Relaxed structures: I41/amd BaCu2O2(001) on P4/nmm LaCuOSe(102)

3 cells of BaCu2O2(001) on 2 of LaCuOSe(102), with [110] along [010]; the film is strained by +0.4% and −1.4% in the plane and +0.6% along its normal. The learned potential PET-MAD placed the film on the substrate, for up to three pairs of terminations. DFT then relaxed up to 6 Å on each side of the interface, with the rest of the substrate held and the rest of the film rigid, and the same atoms of each slab alone.

The strained slab of I41/amd BaCu2O2(001) alone (24 Ba, 48 Cu and 48 O atoms), relaxed in r2SCAN+rVV10:
120
Lattice="-8.0851 0 0 -4.0426 -11.9122 0 0 0 32" pbc="T T F"
Ba -4.524 -11.591 6.556
O -6.855 -10.768 7.335
O -8.171 -1.863 7.358
Ba -8.682 -8.834 7.536
O -2.879 -7.041 7.465
Ba -4.781 -5.386 7.503
Cu -1.758 -2.43 7.522
Cu -3.558 -0.493 7.516
Cu -3.95 -8.452 7.705
O -10.622 -10.669 7.888
O -3.268 -3.385 7.938
O -6.802 -7.003 8.034
Cu -9.741 -11.863 8.922
Cu -4.023 -2.2 9.082
Cu -5.834 -8.036 9.169
Cu -7.768 -6.021 9.217
Cu -3.598 -10.104 9.288
Cu -2.119 -4.088 9.251
Ba -7.247 -2.71 9.707
Ba -6.801 -11.028 10.144
O -4.952 -1.073 10.133
O -4.845 -9.143 10.222
O -8.848 -8.988 10.249
Ba -2.736 -6.995 10.239
O -4.798 -5.054 10.208
O -8.891 -4.958 10.165
O -0.878 -0.937 10.383
Cu -9.9 -9.96 11.414
Cu -7.848 -7.963 11.409
Cu -5.88 -5.973 11.38
Cu -3.849 -3.981 11.385
Cu -11.969 -11.91 11.517
Cu -1.845 -1.966 11.509
O -10.935 -10.916 12.603
O -6.893 -6.945 12.603
O -2.85 -2.974 12.603
Ba -4.872 -8.93 12.704
Ba -8.914 -4.959 12.704
Ba -4.872 -0.988 12.704
O -6.895 -10.914 12.804
O -2.853 -6.944 12.804
O -6.895 -2.973 12.804
Cu -5.882 -11.906 13.964
Cu -7.903 -9.92 13.966
Cu -9.925 -7.935 13.964
Cu -3.861 -5.95 13.966
Cu -5.882 -3.965 13.964
Cu -7.903 -1.979 13.966
O -8.915 -8.928 15.126
O -4.872 -4.957 15.126
O -0.83 -0.987 15.126
Ba -10.935 -10.915 15.226
Ba -6.892 -6.945 15.226
Ba -2.85 -2.974 15.226
O -4.87 -8.932 15.327
O -8.913 -4.962 15.327
O -4.87 -0.991 15.327
Cu -7.904 -11.909 16.488
Cu -5.882 -9.925 16.487
Cu -3.862 -7.938 16.488
Cu -9.924 -5.954 16.487
Cu -7.904 -3.968 16.488
Cu -5.882 -1.983 16.487
O -6.893 -10.916 17.647
O -2.85 -6.945 17.647
O -6.893 -2.974 17.647
Ba -8.914 -8.93 17.748
Ba -4.872 -4.959 17.748
Ba -0.829 -0.988 17.748
O -10.938 -10.914 17.848
O -6.895 -6.944 17.848
O -2.853 -2.973 17.848
Cu -9.925 -11.906 19.008
Cu -3.861 -9.92 19.009
Cu -5.882 -7.935 19.008
Cu -7.903 -5.95 19.009
Cu -1.839 -3.965 19.008
Cu -3.861 -1.979 19.009
O -4.872 -8.928 20.17
O -8.915 -4.957 20.17
O -4.872 -0.987 20.17
Ba -6.892 -10.915 20.27
Ba -2.85 -6.945 20.27
Ba -6.892 -2.974 20.27
O -8.913 -8.932 20.37
O -4.87 -4.962 20.37
O -0.828 -0.991 20.37
Cu -9.908 -9.91 21.589
Cu -7.92 -7.955 21.583
Cu -5.866 -5.939 21.589
Cu -3.878 -3.984 21.583
Cu -1.823 -1.968 21.589
Cu -7.92 -0.014 21.583
O -10.939 -10.92 22.745
O -6.897 -6.95 22.745
O -2.854 -2.979 22.745
O -6.964 -10.99 22.773
Ba -4.883 -8.935 22.82
O -2.921 -7.019 22.773
Ba -8.925 -4.964 22.82
O -6.964 -3.048 22.773
Ba -4.883 -0.993 22.82
Cu -9.903 -8.026 23.835
Cu -5.861 -4.055 23.835
Cu -1.818 -0.085 23.835
Cu -7.973 -9.91 23.854
Cu -3.93 -5.94 23.854
Cu -7.973 -1.969 23.854
O -8.938 -8.958 25.051
O -4.895 -4.987 25.051
O -0.852 -1.016 25.051
Cu -6.162 -10.212 25.402
O -4.878 -8.944 25.433
Cu -2.119 -6.242 25.402
O -8.92 -4.973 25.433
Cu -6.162 -2.271 25.402
O -4.878 -1.002 25.433
Ba -10.892 -10.862 25.476
Ba -6.849 -6.891 25.476
Ba -2.806 -2.92 25.476
